Relaxed structures from a DFT study of the ligand transfer O* + BBr3 → O-BBr2* + Br*, which hands Br to a top In atom (originally bonded to 5 O) on bare bixbyite In2O3(111)

They can include metastable forms and reference structures, such as a clean host or a free molecule. Learned potentials proposed many of the starting structures, and made any amorphous part.

A slab (48 In and 72 O atoms), relaxed in r2SCAN+rVV10 with the first 40 atoms held:
120
Lattice="14.3236 0 0 -7.1618 12.4046 0 0 0 22.5" pbc="T T F"
O -0.072 6.263 6
O 1.769 9.211 6
O -1.705 9.331 6
O 3.417 6.011 6.369
O -3.668 6.436 6.37
O 0.243 12.359 6.369
O 10.505 0.03 6.508
O 8.788 2.981 6.468
O 1.933 3.287 6.508
O 5.347 3.3 6.468
O 7.343 6.12 6.468
O 9.039 9.083 6.508
In -0.003 8.268 6.784
In 6.966 1.944 6.857
In 9.152 5.06 6.857
In 5.36 5.396 6.857
In -1.804 5.543 6.966
In 3.259 8.071 6.965
In -1.463 11.191 6.966
In 10.611 2.016 7.104
In 3.6 2.203 7.105
In 1.517 5.307 7.093
In 7.267 8.181 7.105
In -3.327 8.433 7.094
In 1.802 11.065 7.093
In 0.326 2.225 7.333
In -5.4 11.005 7.333
In 5.066 11.575 7.333
O 1.904 0.682 7.372
O 12.775 1.308 7.37
O 6.798 10.41 7.373
O 5.116 0.781 7.595
O 11.085 4.04 7.595
O 5.277 7.579 7.595
O -0.346 4.232 7.854
O 3.665 9.989 7.854
O -3.326 10.585 7.854
O 1.596 7.308 8.069
O -1.633 7.364 8.07
O 0.03 10.133 8.069
O 7.218 2.198 8.959
O 5.453 5.051 8.959
O 8.807 5.152 8.959
O 10.517 1.814 9.234
O 3.471 2.385 9.234
O 7.489 8.201 9.234
O 1.93 4.866 9.37
O -3.915 8.296 9.37
O 1.977 11.643 9.37
O 0.309 1.988 9.467
O -5.597 11.138 9.468
O 5.28 11.679 9.467
In 2.046 0.824 9.829
In 5.348 1.29 9.755
In 12.582 1.36 9.83
In 10.528 3.987 9.755
In 5.602 7.124 9.755
In 6.85 10.217 9.829
In -0.002 4.133 9.974
In 7.159 4.133 9.974
In -3.583 10.336 9.974
In 3.578 10.336 9.974
In 1.737 6.907 10.118
In -2.051 7.443 10.118
In 0.306 10.455 10.118
In 8.717 1.143 10.193
In 3.791 4.28 10.193
In 8.97 6.977 10.193
O -0.314 6.28 10.481
O 1.876 8.992 10.481
O -1.569 9.532 10.481
O -1.935 3.401 10.577
O 5.179 9.029 10.578
O -3.251 12.376 10.577
O 6.829 0.065 10.713
O 10.848 5.882 10.713
O 3.801 6.453 10.714
O 5.512 3.115 10.989
O 8.865 3.216 10.988
O 7.1 6.069 10.989
O 1.628 0.902 11.878
O 12.723 0.96 11.879
O 7.126 10.539 11.878
O 0.341 4.035 12.095
O -3.84 10.087 12.095
O 3.491 10.683 12.095
O 9.041 0.688 12.353
O 3.235 4.225 12.353
O 9.202 7.487 12.352
In -0.331 6.041 12.616
O 1.544 6.958 12.579
O -1.91 7.584 12.579
In 2.09 9.097 12.616
In -1.766 9.666 12.616
O 0.359 10.261 12.578
In 7.051 0.086 12.843
In 10.719 6.065 12.843
In 3.706 6.251 12.843
In -1.523 2.96 12.855
In 5.354 9.606 12.854
In -3.84 12.239 12.854
In 11.059 0.196 12.982
In 1.799 2.724 12.982
In 8.619 9.48 12.982
In 8.959 2.871 13.09
In 5.166 3.207 13.09
In 7.353 6.323 13.09
In 7.159 12.403 13.163
O -1.939 4.979 13.44
O 3.814 8.236 13.44
O -1.883 11.59 13.44
O 6.975 2.147 13.48
O 8.972 4.968 13.48
O 5.53 5.287 13.479
O 3.662 1.831 13.579
O 10.901 2.256 13.579
O 6.914 8.313 13.578
O 0.067 2.003 13.948
O -5.463 11.34 13.947
O 5.388 11.46 13.947

A slab (1 B, 3 Br, 48 In and 72 O atoms), relaxed in r2SCAN+rVV10 with the first 40 atoms held:
124
Lattice="14.3236 0 0 -7.1618 12.4046 0 0 0 22.5" pbc="T T F"
O -0.072 6.263 6
O 1.769 9.211 6
O -1.705 9.331 6
O 3.417 6.011 6.369
O -3.668 6.436 6.37
O 0.243 12.359 6.369
O 10.505 0.03 6.508
O 8.788 2.981 6.468
O 1.933 3.287 6.508
O 5.347 3.3 6.468
O 7.343 6.12 6.468
O 9.039 9.083 6.508
In -0.003 8.268 6.784
In 6.966 1.944 6.857
In 9.152 5.06 6.857
In 5.36 5.396 6.857
In -1.804 5.543 6.966
In 3.259 8.071 6.965
In -1.463 11.191 6.966
In 10.611 2.016 7.104
In 3.6 2.203 7.105
In 1.517 5.307 7.093
In 7.267 8.181 7.105
In -3.327 8.433 7.094
In 1.802 11.065 7.093
In 0.326 2.225 7.333
In -5.4 11.005 7.333
In 5.066 11.575 7.333
O 1.904 0.682 7.372
O 12.775 1.308 7.37
O 6.798 10.41 7.373
O 5.116 0.781 7.595
O 11.085 4.04 7.595
O 5.277 7.579 7.595
O -0.346 4.232 7.854
O 3.665 9.989 7.854
O -3.326 10.585 7.854
O 1.596 7.308 8.069
O -1.633 7.364 8.07
O 0.03 10.133 8.069
O 8.792 5.155 8.945
O 7.214 2.188 8.961
O 5.454 5.057 8.957
O 10.523 1.81 9.226
O 3.475 2.374 9.238
O 7.486 8.207 9.233
O 1.942 4.859 9.358
O -3.914 8.302 9.38
O 1.961 11.643 9.367
O 0.308 1.982 9.461
O -5.582 11.132 9.476
O 5.278 11.677 9.472
In 10.528 3.982 9.744
In 2.047 0.823 9.812
In 5.355 1.29 9.773
In 12.582 1.358 9.835
In 5.6 7.129 9.756
In 6.853 10.218 9.834
In 0.004 4.125 9.965
In 7.161 4.142 9.969
In -3.563 10.332 9.986
In 3.568 10.338 9.981
In 1.741 6.908 10.114
In -2.048 7.417 10.116
In 0.289 10.462 10.126
In 8.721 1.153 10.174
In 3.792 4.283 10.19
In 8.968 6.978 10.185
O -0.291 6.253 10.451
O 1.869 8.996 10.487
O -1.578 9.531 10.49
O -1.933 3.396 10.579
O 5.176 9.035 10.585
O -3.246 12.376 10.609
O 10.821 5.862 10.689
O 3.8 6.456 10.716
O 6.824 0.078 10.784
O 5.509 3.131 10.971
O 8.869 3.233 10.974
O 7.104 6.079 10.989
O 1.597 0.909 11.854
O 12.73 0.956 11.884
O 7.148 10.523 11.882
O 0.349 4.019 12.082
O 3.47 10.679 12.111
O -3.751 10.141 12.161
O 9.136 0.727 12.279
O 9.224 7.514 12.341
O 3.237 4.235 12.362
O -1.924 7.485 12.41
O 0.297 10.27 12.516
In -0.323 6.012 12.594
O 1.53 6.969 12.579
In 2.068 9.103 12.625
In -1.751 9.549 12.648
In 10.73 6.051 12.821
In 3.707 6.255 12.848
In -3.902 12.258 12.82
In 7.23 0.093 12.891
In -1.514 2.954 12.865
In 5.356 9.594 12.855
In 11.079 0.194 13
In 1.804 2.729 12.971
In 8.642 9.475 13.005
In 8.998 2.897 13.076
In 5.194 3.214 13.07
In 7.361 6.332 13.09
In 7.151 12.4 13.159
O 7.013 2.172 13.412
O -1.928 4.966 13.446
O 3.804 8.238 13.438
O 3.685 1.816 13.492
O 8.985 4.987 13.468
O 5.54 5.291 13.47
O 10.92 2.259 13.608
O 6.923 8.313 13.588
O -1.857 11.691 13.678
O 0.085 1.999 13.948
O -5.47 11.345 13.939
O 5.397 11.445 13.946
B -1.695 11.475 15.039
Br -1.937 9.301 15.33
Br 0.383 11.791 15.53
Br -2.829 12.391 16.328

A slab (1 B, 3 Br, 48 In and 72 O atoms), relaxed in r2SCAN+rVV10 with the first 40 atoms held:
124
Lattice="14.3236 0 0 -7.1618 12.4046 0 0 0 22.5" pbc="T T F"
O -0.072 6.263 6
O 1.769 9.211 6
O -1.705 9.331 6
O 3.417 6.011 6.369
O -3.668 6.436 6.37
O 0.243 12.359 6.369
O 10.505 0.03 6.508
O 8.788 2.981 6.468
O 1.933 3.287 6.508
O 5.347 3.3 6.468
O 7.343 6.12 6.468
O 9.039 9.083 6.508
In -0.003 8.268 6.784
In 6.966 1.944 6.857
In 9.152 5.06 6.857
In 5.36 5.396 6.857
In -1.804 5.543 6.966
In 3.259 8.071 6.965
In -1.463 11.191 6.966
In 10.611 2.016 7.104
In 3.6 2.203 7.105
In 1.517 5.307 7.093
In 7.267 8.181 7.105
In -3.327 8.433 7.094
In 1.802 11.065 7.093
In 0.326 2.225 7.333
In -5.4 11.005 7.333
In 5.066 11.575 7.333
O 1.904 0.682 7.372
O 12.775 1.308 7.37
O 6.798 10.41 7.373
O 5.116 0.781 7.595
O 11.085 4.04 7.595
O 5.277 7.579 7.595
O -0.346 4.232 7.854
O 3.665 9.989 7.854
O -3.326 10.585 7.854
O 1.596 7.308 8.069
O -1.633 7.364 8.07
O 0.03 10.133 8.069
O 7.207 2.193 8.982
O 5.455 5.036 8.969
O 8.8 5.137 8.964
O 10.504 1.819 9.241
O 3.501 2.391 9.247
O 7.482 8.204 9.232
O -3.919 8.288 9.346
O 1.94 4.863 9.369
O 1.968 11.653 9.385
O 0.311 1.992 9.46
O -5.605 11.135 9.46
O 5.274 11.679 9.462
In 2.049 0.824 9.806
In 5.364 1.282 9.795
In 12.58 1.359 9.828
In 10.525 3.986 9.757
In 5.6 7.128 9.754
In 6.843 10.219 9.826
In 0 4.137 9.964
In 7.159 4.132 10.005
In -3.595 10.325 9.956
In 3.573 10.346 9.976
In 1.742 6.906 10.113
In -2.047 7.44 10.106
In 0.302 10.449 10.118
In 8.712 1.15 10.234
In 3.801 4.279 10.206
In 8.969 6.978 10.181
O -0.307 6.282 10.479
O 1.885 8.991 10.474
O -1.578 9.529 10.463
O -3.255 12.365 10.546
O -1.932 3.401 10.57
O 5.167 9.033 10.583
O 10.855 5.888 10.692
O 3.804 6.456 10.712
O 6.852 0.064 10.793
O 8.866 3.222 11.032
O 7.096 6.08 10.982
O 5.544 3.104 11.08
O 1.603 0.884 11.842
O 12.727 0.942 11.866
O 7.115 10.538 11.871
O 0.353 4.036 12.077
O -3.866 10.078 12.061
O 3.458 10.712 12.099
O 9.202 7.52 12.318
O 9.022 0.781 12.415
O 3.213 4.256 12.364
In -0.319 6.041 12.612
O 1.552 6.957 12.577
O -1.908 7.582 12.563
In 2.101 9.086 12.611
In -1.809 9.653 12.594
O 0.343 10.177 12.553
In -1.482 2.962 12.833
In 10.745 6.113 12.817
In 3.705 6.28 12.842
In -3.851 12.224 12.805
In 1.788 2.706 12.947
In 5.354 9.616 12.855
In 0.003 12.296 12.935
In 11.067 0.199 13.01
In 8.608 9.487 12.976
In 9.113 2.943 13.141
In 7.36 6.349 13.077
In 5.066 3.282 13.158
In 7.158 12.399 13.152
O -1.93 4.985 13.415
O 9.007 5.032 13.39
O 3.819 8.256 13.446
O -1.903 11.581 13.36
O 3.641 1.811 13.475
O 5.528 5.332 13.467
O 11.002 2.248 13.585
O 6.91 8.322 13.582
O 7.003 2.285 13.779
O 0.081 1.997 13.936
O -5.46 11.343 13.93
O 5.394 11.455 13.949
B 7.083 2.148 15.168
Br 7.65 0.042 15.581
Br 8.635 3.161 16.003
Br 5.369 2.563 16.12

A slab (1 B, 3 Br, 48 In and 72 O atoms), relaxed in r2SCAN+rVV10 with the first 40 atoms held:
124
Lattice="14.3236 0 0 -7.1618 12.4046 0 0 0 22.5" pbc="T T F"
O -0.072 6.263 6
O 1.769 9.211 6
O -1.705 9.331 6
O 3.417 6.011 6.369
O -3.668 6.436 6.37
O 0.243 12.359 6.369
O 10.505 0.03 6.508
O 8.788 2.981 6.468
O 1.933 3.287 6.508
O 5.347 3.3 6.468
O 7.343 6.12 6.468
O 9.039 9.083 6.508
In -0.003 8.268 6.784
In 6.966 1.944 6.857
In 9.152 5.06 6.857
In 5.36 5.396 6.857
In -1.804 5.543 6.966
In 3.259 8.071 6.965
In -1.463 11.191 6.966
In 10.611 2.016 7.104
In 3.6 2.203 7.105
In 1.517 5.307 7.093
In 7.267 8.181 7.105
In -3.327 8.433 7.094
In 1.802 11.065 7.093
In 0.326 2.225 7.333
In -5.4 11.005 7.333
In 5.066 11.575 7.333
O 1.904 0.682 7.372
O 12.775 1.308 7.37
O 6.798 10.41 7.373
O 5.116 0.781 7.595
O 11.085 4.04 7.595
O 5.277 7.579 7.595
O -0.346 4.232 7.854
O 3.665 9.989 7.854
O -3.326 10.585 7.854
O 1.596 7.308 8.069
O -1.633 7.364 8.07
O 0.03 10.133 8.069
O 7.225 2.197 8.95
O 5.443 5.048 8.962
O 8.808 5.155 8.951
O 10.517 1.813 9.228
O 3.489 2.377 9.238
O 7.479 8.207 9.238
O 1.928 4.862 9.371
O -3.916 8.297 9.364
O 1.976 11.651 9.354
O 0.314 1.982 9.485
O -5.596 11.173 9.489
O 5.279 11.681 9.465
In 5.357 1.288 9.747
In 10.525 3.993 9.748
In 12.578 1.36 9.821
In 5.568 7.11 9.788
In 6.848 10.219 9.824
In 2.053 0.864 9.89
In 7.165 4.136 9.955
In -0.019 4.153 9.965
In -3.585 10.331 9.962
In 3.575 10.342 9.966
In 1.736 6.908 10.136
In -2.05 7.435 10.119
In 0.307 10.453 10.105
In 8.721 1.145 10.179
In 3.792 4.268 10.206
In 8.963 6.981 10.181
O -0.34 6.273 10.489
O 1.877 9.018 10.457
O -1.572 9.533 10.486
O -1.949 3.395 10.565
O 5.173 9.028 10.581
O -3.249 12.37 10.598
O 6.828 0.055 10.696
O 10.834 5.89 10.712
O 3.791 6.401 10.798
O 5.56 3.093 10.992
O 8.87 3.218 10.976
O 7.106 6.068 10.974
O 12.734 0.964 11.872
O 7.117 10.574 11.87
O 1.804 1.071 12.005
O 0.292 4.056 12.061
O -3.846 10.062 12.087
O 3.49 10.694 12.084
O 9.05 0.689 12.331
O 3.331 4.021 12.331
O 9.187 7.496 12.344
O 1.511 7.005 12.435
O -1.917 7.589 12.611
In 2.089 9.109 12.598
In -1.759 9.662 12.618
O 0.346 10.276 12.597
In -0.325 6.044 12.664
In 7.065 0.079 12.816
In -1.56 2.974 12.836
In 10.707 6.078 12.842
In -3.864 12.159 12.809
In 5.325 9.597 12.856
In 11.063 0.194 12.976
In 3.554 6.18 12.988
In 8.59 9.477 12.96
In 1.696 2.917 13.128
In 8.971 2.881 13.073
In 5.298 3.331 13.086
In 7.342 6.356 13.071
In 14.309 0.02 13.177
O 6.992 2.135 13.446
O -1.967 4.979 13.429
O 5.517 5.376 13.448
O 3.78 8.232 13.434
O -1.911 11.626 13.411
O 8.95 4.976 13.469
O 10.892 2.248 13.581
O 6.903 8.338 13.578
O -5.48 11.339 13.918
O 5.385 11.461 13.945
O 3.846 1.795 13.993
O 0.008 2.002 13.958
Br 1.912 5.015 14.98
B 3.973 1.779 15.32
Br 5.17 3.084 16.149
Br 3.007 0.601 16.468

A slab (1 B, 3 Br, 48 In and 72 O atoms), relaxed in r2SCAN+rVV10 with the first 40 atoms held:
124
Lattice="14.3236 0 0 -7.1618 12.4046 0 0 0 22.5" pbc="T T F"
O -0.072 6.263 6
O 1.769 9.211 6
O -1.705 9.331 6
O 3.417 6.011 6.369
O -3.668 6.436 6.37
O 0.243 12.359 6.369
O 10.505 0.03 6.508
O 8.788 2.981 6.468
O 1.933 3.287 6.508
O 5.347 3.3 6.468
O 7.343 6.12 6.468
O 9.039 9.083 6.508
In -0.003 8.268 6.784
In 6.966 1.944 6.857
In 9.152 5.06 6.857
In 5.36 5.396 6.857
In -1.804 5.543 6.966
In 3.259 8.071 6.965
In -1.463 11.191 6.966
In 10.611 2.016 7.104
In 3.6 2.203 7.105
In 1.517 5.307 7.093
In 7.267 8.181 7.105
In -3.327 8.433 7.094
In 1.802 11.065 7.093
In 0.326 2.225 7.333
In -5.4 11.005 7.333
In 5.066 11.575 7.333
O 1.904 0.682 7.372
O 12.775 1.308 7.37
O 6.798 10.41 7.373
O 5.116 0.781 7.595
O 11.085 4.04 7.595
O 5.277 7.579 7.595
O -0.346 4.232 7.854
O 3.665 9.989 7.854
O -3.326 10.585 7.854
O 1.596 7.308 8.069
O -1.633 7.364 8.07
O 0.03 10.133 8.069
O 7.231 2.174 8.956
O 5.461 5.053 8.959
O 8.805 5.154 8.953
O 10.526 1.813 9.221
O 3.481 2.369 9.232
O 7.484 8.203 9.238
O 1.935 4.868 9.338
O -3.898 8.308 9.408
O 1.968 11.66 9.353
O 0.302 1.978 9.455
O -5.574 11.143 9.486
O 5.282 11.675 9.47
In 10.536 3.987 9.747
In 2.038 0.848 9.842
In 5.355 1.294 9.758
In 12.582 1.359 9.826
In 5.575 7.121 9.784
In 6.858 10.214 9.837
In 0.008 4.123 9.973
In 7.169 4.139 9.97
In -3.561 10.338 9.984
In 3.573 10.345 9.978
In 1.734 6.911 10.134
In -2.034 7.39 10.122
In 0.3 10.47 10.087
In 8.733 1.159 10.163
In 3.792 4.286 10.175
In 8.967 6.983 10.199
O -0.32 6.231 10.486
O 1.844 9.044 10.476
O -1.546 9.513 10.49
O -1.942 3.387 10.575
O 5.176 9.042 10.588
O -3.242 12.377 10.62
O 10.824 5.873 10.708
O 6.813 0.04 10.767
O 3.793 6.446 10.761
O 5.563 3.088 10.965
O 8.877 3.222 10.98
O 7.115 6.078 10.992
O 12.722 0.94 11.872
O 1.599 0.969 11.888
O 7.162 10.511 11.886
O 0.337 3.98 12.071
O 3.46 10.679 12.107
O 3.279 4.121 12.239
O -3.712 10.162 12.186
O 9.125 0.706 12.285
O 1.499 7.031 12.421
O 9.241 7.519 12.358
O -1.888 7.49 12.54
In 2.082 9.097 12.611
In -1.737 9.53 12.606
In -0.269 5.957 12.675
O 0.278 10.294 12.725
In 7.208 0.114 12.841
In 10.732 6.044 12.839
In -3.944 12.288 12.791
In -1.51 2.937 12.861
In 5.347 9.554 12.86
In 11.09 0.178 12.996
In 3.578 6.151 12.967
In 8.64 9.464 13.014
In 1.804 2.805 13.138
In 9.001 2.893 13.079
In 5.17 3.189 13.052
In 7.322 6.307 13.096
In 7.149 12.397 13.152
O -1.944 4.941 13.441
O 3.793 8.203 13.421
O 7.015 2.129 13.454
O 8.971 4.98 13.471
O 5.522 5.25 13.461
O 3.711 1.763 13.59
O 10.911 2.233 13.609
O 6.929 8.297 13.598
O -1.812 11.678 13.763
O -5.46 11.335 13.946
O 5.4 11.414 13.935
O 0.043 1.959 13.97
Br 1.902 5.043 14.945
B -1.581 11.279 15.003
Br -2.44 9.637 15.631
Br -0.244 12.101 16.114

A slab (1 B, 3 Br, 48 In and 72 O atoms), relaxed in r2SCAN+rVV10 with the first 40 atoms held:
124
Lattice="14.3236 0 0 -7.1618 12.4046 0 0 0 22.5" pbc="T T F"
O -0.072 6.263 6
O 1.769 9.211 6
O -1.705 9.331 6
O 3.417 6.011 6.369
O -3.668 6.436 6.37
O 0.243 12.359 6.369
O 10.505 0.03 6.508
O 8.788 2.981 6.468
O 1.933 3.287 6.508
O 5.347 3.3 6.468
O 7.343 6.12 6.468
O 9.039 9.083 6.508
In -0.003 8.268 6.784
In 6.966 1.944 6.857
In 9.152 5.06 6.857
In 5.36 5.396 6.857
In -1.804 5.543 6.966
In 3.259 8.071 6.965
In -1.463 11.191 6.966
In 10.611 2.016 7.104
In 3.6 2.203 7.105
In 1.517 5.307 7.093
In 7.267 8.181 7.105
In -3.327 8.433 7.094
In 1.802 11.065 7.093
In 0.326 2.225 7.333
In -5.4 11.005 7.333
In 5.066 11.575 7.333
O 1.904 0.682 7.372
O 12.775 1.308 7.37
O 6.798 10.41 7.373
O 5.116 0.781 7.595
O 11.085 4.04 7.595
O 5.277 7.579 7.595
O -0.346 4.232 7.854
O 3.665 9.989 7.854
O -3.326 10.585 7.854
O 1.596 7.308 8.069
O -1.633 7.364 8.07
O 0.03 10.133 8.069
O 7.179 2.206 8.951
O 5.461 5.052 8.959
O 8.797 5.096 8.987
O 10.516 1.812 9.23
O 3.473 2.377 9.232
O 7.48 8.196 9.23
O -3.92 8.278 9.343
O 1.927 4.872 9.356
O 1.964 11.674 9.381
O 0.312 1.976 9.466
O -5.592 11.144 9.46
O 5.277 11.668 9.459
In 2.063 0.822 9.814
In 5.361 1.288 9.794
In 10.507 3.954 9.804
In 5.59 7.123 9.751
In 6.854 10.211 9.812
In 12.591 1.331 9.853
In 0.003 4.125 9.962
In 7.154 4.131 10.041
In -3.591 10.32 9.959
In 3.573 10.355 9.98
In 8.675 1.201 10.087
In 1.728 6.918 10.12
In -2.053 7.428 10.106
In 0.298 10.467 10.146
In 3.78 4.286 10.177
In 8.966 6.971 10.185
O -0.316 6.27 10.477
O 1.884 9.011 10.482
O -1.578 9.526 10.463
O -1.928 3.369 10.563
O 5.163 9.036 10.585
O -3.208 12.361 10.569
O 10.848 5.867 10.691
O 3.789 6.457 10.705
O 6.964 0.119 10.876
O 5.477 3.131 10.967
O 7.088 6.081 10.986
O 8.834 3.095 11.099
O 7.15 10.512 11.845
O 1.651 0.896 11.861
O 12.757 0.881 11.89
O 0.341 4.016 12.073
O -3.862 10.08 12.051
O 3.418 10.783 12.085
O 3.216 4.222 12.344
O 9.208 7.528 12.296
O 0.303 10.226 12.535
In -0.333 6.005 12.612
O 1.528 6.964 12.573
O -1.917 7.549 12.562
In 2.07 9.122 12.624
In -1.816 9.62 12.601
In -1.548 2.919 12.785
In 10.725 6.093 12.819
In 3.687 6.247 12.834
In 5.378 9.571 12.82
In -3.852 12.226 12.851
In 1.791 2.718 12.982
In 8.625 9.472 12.972
In 5.154 3.193 13.073
In 7.329 6.35 13.088
In -7.129 12.381 13.13
In -0.188 12.391 13.055
In 11.137 0.11 13.177
O 10.78 2.153 13.204
O 6.95 2.069 13.253
In 8.877 2.995 13.425
O -1.962 4.931 13.39
O 8.969 5.08 13.385
O 5.516 5.279 13.445
O 3.806 8.254 13.388
O -1.981 11.495 13.477
O 3.658 1.822 13.572
O 6.917 8.313 13.592
O 0.043 1.99 13.916
O -5.454 11.324 13.94
O 8.975 -0.001 13.98
O 5.5 11.356 13.955
B 1.754 12.216 15.298
Br 8.691 2.94 15.989
Br 0.034 11.807 16.113
Br 3.363 12.028 16.334
